Relaxed structures: Pnma SnSe(100) on I-42m Zr3GeO8(101)

3 cells of SnSe(100) on 2 of Zr3GeO8(101), with [01-1] along [11-1]; the film is strained by +2.9% and −0.7% in the plane and −0.4% along its normal. The learned potential PET-MAD placed the film on the substrate, for up to three pairs of terminations. DFT then relaxed up to 6 Å on each side of the interface, with the rest of the substrate held and the rest of the film rigid, and the same atoms of each slab alone.

The interface (8 Ge, 64 O, 24 Se, 24 Sn and 24 Zr atoms), relaxed in r2SCAN+rVV10:
144
Lattice="-2.5044 5.7962 0 -7.5133 -5.7962 0 0 0 53.76" pbc="T T F"
O -6.049 -4.272 6.919
O -3.545 1.524 6.919
O -6.565 -0.954 7.252
O -1.557 -0.954 7.252
Zr -7.223 -2.787 7.583
Zr -4.718 3.009 7.583
O -8.833 -1.387 8.255
O -3.824 -1.387 8.255
Zr -7.557 0.457 8.286
Zr -2.548 0.457 8.286
O -5.943 1.756 8.749
O -0.934 1.756 8.749
O -6.079 -2.951 9.21
O -3.574 2.845 9.21
Ge -4.907 -1.658 9.61
Ge -2.403 4.138 9.61
O -6.035 -0.433 10.166
O -1.026 -0.433 10.166
O -8.491 0.383 10.176
O -3.483 0.383 10.176
Zr -7.524 -4.151 10.688
Zr -5.02 1.646 10.688
O -8.901 -2.191 10.94
O -3.892 -2.191 10.94
O -6.55 -2.633 11.716
O -4.046 3.163 11.716
Zr -7.498 -0.692 11.844
Zr -2.49 -0.692 11.844
O -6.53 1.228 11.995
O -1.521 1.228 11.995
O -8.949 0.769 12.72
O -3.94 0.769 12.72
Zr -5.009 -3.054 12.96
Zr -2.504 2.743 12.96
O -8.499 -1.77 13.438
O -3.49 -1.77 13.438
O -6.078 -0.921 13.53
O -3.573 4.875 13.53
Ge -7.513 -5.411 14.089
Ge -5.009 0.386 14.089
O -6.078 1.693 14.649
O -1.069 1.692 14.649
O -5.994 -3.256 14.741
O -3.49 2.541 14.741
Zr -7.513 -1.971 15.219
Zr -5.009 3.825 15.219
O -8.949 0.002 15.458
O -3.94 0.002 15.458
O -6.528 -0.457 16.177
O -1.519 -0.457 16.177
Zr -7.513 1.468 16.348
Zr -2.504 1.468 16.348
O -4.023 -2.404 16.518
O -1.519 3.392 16.518
O -6.444 -2.863 17.238
O -3.94 2.933 17.238
Zr -5.009 -0.889 17.477
Zr -2.504 4.907 17.477
O -8.499 0.395 17.955
O -3.49 0.395 17.955
O -6.078 1.243 18.047
O -1.069 1.243 18.047
Ge -7.513 -3.246 18.606
Ge -5.009 2.55 18.606
O -8.585 -1.951 19.168
O -3.575 -1.948 19.172
O -6.004 -1.066 19.274
O -3.494 4.736 19.279
Zr -7.526 0.234 19.741
Zr -2.517 0.239 19.75
O -6.385 -3.649 19.91
O -3.868 2.147 19.89
O -6.512 1.736 20.768
O -1.486 1.729 20.783
Zr -5.036 -2.147 20.854
Zr -2.525 3.635 20.855
O -9.017 -0.276 21.041
O -4.024 -0.259 21.044
O -6.457 -0.679 21.801
O -1.439 -0.729 21.809
Zr -7.512 -4.637 22.082
Zr -5.067 1.154 22.086
O -3.61 2.522 22.338
O -6.132 -3.179 22.383
O -3.77 -2.276 22.763
O -8.798 -2.209 22.831
Ge -2.466 -1.12 23.209
Ge -7.492 -1.049 23.217
O -3.417 0.291 23.704
O -8.373 0.423 23.67
O -0.915 1.184 23.836
O -5.908 1.234 23.926
Zr -2.569 2.208 24.04
Zr -5.075 -3.455 24.088
O -6.338 -1.614 24.448
O -3.944 3.957 24.454
Sn -5.542 -0.092 26.001
Se -4.069 -2.587 26.596
Sn -3.952 4.48 26.614
Sn -7.476 -3.395 26.693
Se -2.737 1.945 26.722
Se -8.168 -0.788 26.901
Se -7.016 -3.709 29.314
Se -5.376 0.24 29.256
Sn -4.538 -2.347 29.468
Se -3.72 4.126 29.543
Sn -8.646 -0.559 29.612
Sn -3.104 1.516 29.982
Sn -8.441 -2.946 32.317
Sn -2.598 -1.014 32.317
Sn -6.772 0.918 32.317
Se -5.966 -1.751 32.65
Se -0.122 0.181 32.65
Se -4.296 2.113 32.65
Se -3.044 -0.787 35.033
Se -7.218 1.145 35.033
Se -1.374 3.077 35.033
Sn -5.522 -1.985 35.366
Sn -9.697 -0.053 35.366
Sn -3.853 1.879 35.366
Sn -7.389 -3.436 38.039
Sn -5.719 0.428 38.039
Sn -4.049 4.292 38.039
Se -4.019 -2.693 38.373
Se -8.193 -0.761 38.373
Se -2.349 1.171 38.373
Se -6.94 -3.656 40.754
Se -5.271 0.208 40.754
Se -3.601 4.072 40.754
Sn -4.466 -2.463 41.089
Sn -8.64 -0.531 41.089
Sn -2.797 1.401 41.089
Sn -8.494 -2.9 43.843
Sn -2.65 -0.968 43.843
Sn -6.824 0.965 43.843
Se -5.989 -1.7 44.126
Se -0.146 0.232 44.126
Se -4.32 2.164 44.126
Se -3.068 -0.722 46.531
Se -7.242 1.21 46.531
Se -1.399 3.142 46.531
Sn -5.58 -1.926 46.815
Sn -9.754 0.006 46.815
Sn -3.91 1.938 46.815

The strained slab of Pnma SnSe(100) alone (24 Se and 24 Sn atoms), relaxed in r2SCAN+rVV10:
48
Lattice="-2.5044 5.7962 0 -7.5133 -5.7962 0 0 0 33.6" pbc="T T F"
Sn -7.255 -3.489 6.728
Sn -5.585 0.375 6.729
Sn -3.915 4.239 6.729
Se -3.924 -2.767 6.999
Se -8.099 -0.834 7
Se -2.255 1.098 7
Se -6.845 -3.731 9.399
Se -5.175 0.132 9.4
Se -3.505 3.997 9.4
Sn -4.341 -2.527 9.694
Sn -8.515 -0.594 9.694
Sn -2.672 1.338 9.694
Sn -8.369 -2.941 12.415
Sn -2.526 -1.009 12.415
Sn -6.7 0.923 12.415
Se -7.563 -5.61 12.748
Se -5.893 -1.746 12.748
Se -4.224 2.119 12.748
Se -8.815 -2.713 15.13
Se -2.971 -0.782 15.13
Se -7.145 1.151 15.13
Sn -5.45 -1.979 15.463
Sn -9.624 -0.047 15.463
Sn -3.781 1.885 15.463
Sn -7.316 -3.43 18.136
Sn -5.647 0.434 18.136
Sn -3.977 4.298 18.136
Se -3.946 -2.687 18.471
Se -8.12 -0.755 18.471
Se -2.277 1.177 18.471
Se -6.868 -3.65 20.852
Se -5.199 0.214 20.852
Se -3.529 4.078 20.852
Sn -4.394 -2.457 21.187
Sn -8.568 -0.525 21.187
Sn -2.724 1.407 21.187
Sn -8.422 -2.894 23.941
Sn -2.578 -0.962 23.941
Sn -6.752 0.97 23.941
Se -7.587 -5.559 24.224
Se -5.917 -1.695 24.224
Se -4.247 2.17 24.224
Se -8.839 -2.648 26.628
Se -2.996 -0.716 26.628
Se -7.17 1.216 26.628
Sn -5.508 -1.92 26.912
Sn -9.682 0.012 26.912
Sn -3.838 1.944 26.912

The interface (8 Ge, 64 O, 24 Se, 24 Sn and 24 Zr atoms), relaxed in r2SCAN+rVV10:
144
Lattice="-2.5044 5.7962 0 -7.5133 -5.7962 0 0 0 53.76" pbc="T T F"
O -9.013 -0.869 6.816
O -4.004 -0.869 6.816
Zr -7.682 0.657 7.403
Zr -2.673 0.657 7.403
O -5.968 1.69 7.373
O -0.959 1.69 7.373
O -5.909 -3.159 7.587
O -3.405 2.637 7.587
Ge -4.996 -1.688 8.02
Ge -2.491 4.108 8.02
O -6.359 -0.617 8.534
O -1.35 -0.617 8.534
O -8.642 0.505 9.09
O -3.633 0.505 9.09
Zr -7.626 -3.873 9.153
Zr -5.121 1.923 9.153
O -8.938 -2.076 9.424
O -3.929 -2.076 9.424
O -6.524 -2.57 10.313
O -4.02 3.226 10.313
Zr -7.524 -0.675 10.535
Zr -2.515 -0.675 10.535
O -6.457 1.243 10.557
O -1.448 1.243 10.557
O -8.793 0.784 11.544
O -3.784 0.784 11.544
Zr -5.043 -3.097 11.622
Zr -2.538 2.7 11.622
O -8.499 -1.77 12.099
O -3.49 -1.77 12.099
O -6.078 -0.921 12.191
O -3.573 4.875 12.191
Ge -7.513 -5.411 12.751
Ge -5.009 0.386 12.751
O -6.078 1.693 13.31
O -1.069 1.692 13.31
O -5.994 -3.256 13.402
O -3.49 2.541 13.402
Zr -7.513 -1.971 13.88
Zr -5.009 3.825 13.88
O -8.949 0.002 14.12
O -3.94 0.002 14.12
O -6.528 -0.457 14.839
O -1.519 -0.457 14.839
Zr -7.513 1.468 15.009
Zr -2.504 1.468 15.009
O -4.023 -2.404 15.18
O -1.519 3.392 15.18
O -6.444 -2.863 15.899
O -3.94 2.933 15.899
Zr -5.009 -0.889 16.139
Zr -2.504 4.907 16.139
O -8.499 0.395 16.616
O -3.49 0.395 16.616
O -6.078 1.243 16.709
O -1.069 1.243 16.709
Ge -7.513 -3.246 17.268
Ge -5.009 2.55 17.268
O -8.582 -1.94 17.827
O -3.573 -1.94 17.827
O -5.994 -1.091 17.92
O -3.49 4.705 17.92
Zr -7.513 0.193 18.397
Zr -2.504 0.193 18.397
O -6.444 -3.629 18.637
O -3.94 2.167 18.637
O -6.522 1.7 19.36
O -1.516 1.705 19.368
Zr -5.001 -2.171 19.509
Zr -2.496 3.629 19.521
O -9.057 -0.228 19.651
O -4.042 -0.235 19.651
O -6.414 -0.678 20.42
O -1.413 -0.672 20.422
Zr -7.524 -4.522 20.686
Zr -5.023 1.26 20.688
O -5.988 -3.252 21.139
O -8.553 -2.414 21.224
O -3.545 -2.434 21.21
O -3.496 2.549 21.154
Ge -2.449 -1.164 21.762
Ge -7.448 -1.148 21.768
O -8.628 0.107 22.191
O -3.624 0.097 22.181
O -5.957 1.145 22.606
O -0.946 1.202 22.63
Zr -5.013 -3.295 22.968
Zr -2.573 2.496 23.007
O -6.346 -1.493 23.092
O -3.815 4.346 23.072
Zr -4.787 -0.079 23.89
Zr -9.844 -0.018 23.879
O -4.021 -1.908 24.011
O -9.136 -1.901 24.211
O -3.587 1.505 24.341
O -5.941 -4.359 24.414
Se -0.655 0.165 26.514
Sn -1.793 3.483 26.51
Sn -5.387 -4.093 26.707
Se -6.824 -0.926 26.683
Sn -3.315 -0.64 26.686
Se -5.137 2.619 26.979
Se -3.781 -0.151 29.315
Sn -6.398 -1.248 29.461
Se -2.114 3.695 29.51
Se -5.59 -3.942 29.589
Sn -4.635 2.503 29.658
Sn -0.332 0.442 30.133
Sn -8.274 -2.816 32.409
Sn -2.43 -0.884 32.409
Sn -6.604 1.048 32.409
Se -4.906 -2.08 32.742
Se -9.08 -0.147 32.742
Se -3.237 1.785 32.742
Se -7.828 -3.044 35.125
Se -1.985 -1.111 35.125
Se -6.159 0.821 35.125
Sn -5.349 -1.845 35.458
Sn -9.524 0.086 35.458
Sn -3.68 2.019 35.458
Sn -3.483 -0.395 38.13
Sn -7.657 1.537 38.13
Sn -1.814 3.469 38.13
Se -6.853 -1.138 38.465
Se -1.01 0.794 38.465
Se -5.184 2.726 38.465
Se -5.601 -4.039 40.846
Se -3.932 -0.175 40.846
Se -2.262 3.689 40.846
Sn -6.405 -1.368 41.181
Sn -0.562 0.564 41.181
Sn -4.736 2.496 41.181
Sn -8.222 -2.863 43.935
Sn -2.378 -0.931 43.935
Sn -6.552 1.001 43.935
Se -4.883 -2.13 44.218
Se -9.057 -0.198 44.218
Se -3.213 1.734 44.218
Se -7.804 -3.109 46.623
Se -1.96 -1.177 46.623
Se -6.134 0.755 46.623
Sn -5.292 -1.905 46.907
Sn -9.466 0.027 46.907
Sn -3.622 1.959 46.907

The interface (8 Ge, 64 O, 24 Se, 24 Sn and 24 Zr atoms), relaxed in r2SCAN+rVV10:
144
Lattice="-2.5044 5.7962 0 -7.5133 -5.7962 0 0 0 53.76" pbc="T T F"
O -6.452 -3.133 6.764
O -3.948 2.664 6.764
Ge -5.454 -2.103 7.702
Ge -2.949 3.693 7.702
O -5.932 -0.425 7.887
O -0.923 -0.425 7.887
O -8.427 0.328 7.97
O -3.419 0.328 7.97
Zr -7.422 -4.327 8.304
O -8.853 -2.368 8.324
O -3.844 -2.368 8.324
Zr -4.917 1.469 8.304
O -6.398 -2.605 9.273
O -3.894 3.191 9.273
Zr -7.533 -0.625 9.433
Zr -2.524 -0.625 9.433
O -6.496 1.213 9.73
O -1.487 1.213 9.73
O -8.97 0.801 10.406
O -3.962 0.801 10.406
Zr -4.951 -3.103 10.703
Zr -2.447 2.693 10.703
O -8.459 -1.792 11.048
O -3.451 -1.792 11.048
O -6.064 -0.944 11.248
O -3.559 4.852 11.248
Ge -7.527 -5.424 11.766
Ge -5.022 0.372 11.766
O -6.078 1.693 12.331
O -1.069 1.692 12.331
O -5.994 -3.256 12.424
O -3.49 2.541 12.424
Zr -7.513 -1.971 12.901
Zr -5.009 3.825 12.901
O -8.949 0.002 13.141
O -3.94 0.002 13.141
O -6.528 -0.457 13.86
O -1.519 -0.457 13.86
Zr -7.513 1.468 14.03
Zr -2.504 1.468 14.03
O -4.023 -2.404 14.201
O -1.519 3.392 14.201
O -6.444 -2.863 14.92
O -3.94 2.933 14.92
Zr -5.009 -0.889 15.16
Zr -2.504 4.907 15.16
O -8.499 0.395 15.637
O -3.49 0.395 15.637
O -6.078 1.243 15.73
O -1.069 1.243 15.73
Ge -7.513 -3.246 16.289
Ge -5.009 2.55 16.289
O -8.582 -1.94 16.848
O -3.573 -1.94 16.848
O -5.994 -1.091 16.941
O -3.49 4.705 16.941
Zr -7.513 0.193 17.418
Zr -2.504 0.193 17.418
O -6.444 -3.629 17.658
O -3.94 2.167 17.658
O -6.528 1.707 18.377
O -1.519 1.707 18.377
Zr -5.009 -2.164 18.548
Zr -2.504 3.632 18.548
O -9.032 -0.24 18.718
O -4.023 -0.24 18.718
O -6.492 -0.724 19.372
O -1.469 -0.71 19.403
Zr -4.95 1.317 19.649
Zr -7.482 -4.491 19.674
O -5.973 -3.231 20.152
O -3.465 2.582 20.177
O -8.604 -2.359 20.325
O -3.592 -2.346 20.317
Ge -7.592 -0.961 20.727
Ge -2.56 -0.972 20.768
O -8.752 0.253 21.283
O -3.73 0.256 21.282
O -6.177 1.045 21.3
O -1.182 1.055 21.358
Zr -4.938 -3.262 21.985
O -6.516 -1.468 22.087
Zr -2.461 2.555 22.06
O -4.035 4.315 22.153
Zr -5.234 0.223 22.941
O -4.085 -1.604 23.044
Zr -0.249 0.238 23.007
O -9.096 -1.574 23.082
O -6.379 -3.882 23.295
O -3.894 1.907 23.355
O -6.327 1.796 23.694
O -1.274 1.834 23.761
Zr -7.443 -2.295 23.936
Zr -5.054 3.453 24.066
O -6.244 -0.744 24.545
O -1.273 -0.816 24.587
Sn -5.688 0.613 26.313
Se -3.892 -1.643 26.599
Sn -1.395 -0.333 26.709
Sn -7.872 -2.592 26.917
Se -8.273 0.065 27.011
Se -2.956 2.747 26.955
Se -5.402 0.965 29.315
Se -7.013 -2.81 29.357
Sn -4.323 -1.508 29.474
Se -1.35 -0.721 29.699
Sn -3.097 2.422 29.734
Sn -8.782 0.353 29.796
Sn -8.597 -2.062 32.436
Sn -2.753 -0.13 32.436
Sn -6.927 1.802 32.436
Se -7.79 -4.731 32.769
Se -6.121 -0.866 32.769
Se -4.451 2.998 32.769
Se -9.043 -1.835 35.152
Se -3.199 0.098 35.152
Se -7.373 2.03 35.152
Sn -7.347 -4.964 35.485
Sn -5.678 -1.1 35.485
Sn -4.008 2.764 35.485
Sn -7.544 -2.551 38.158
Sn -1.7 -0.619 38.158
Sn -5.874 1.313 38.158
Se -4.174 -1.808 38.492
Se -8.348 0.124 38.492
Se -2.504 2.056 38.492
Se -7.096 -2.771 40.873
Se -1.252 -0.839 40.873
Se -5.426 1.093 40.873
Sn -4.622 -1.578 41.208
Sn -8.796 0.354 41.208
Sn -2.952 2.286 41.208
Sn -8.649 -2.015 43.962
Sn -2.806 -0.083 43.962
Sn -6.98 1.849 43.962
Se -7.814 -4.68 44.245
Se -6.145 -0.816 44.245
Se -4.475 3.049 44.245
Se -4.893 -3.701 46.65
Se -9.067 -1.769 46.65
Se -3.223 0.163 46.65
Sn -7.405 -4.905 46.934
Sn -5.735 -1.041 46.934
Sn -4.065 2.823 46.934
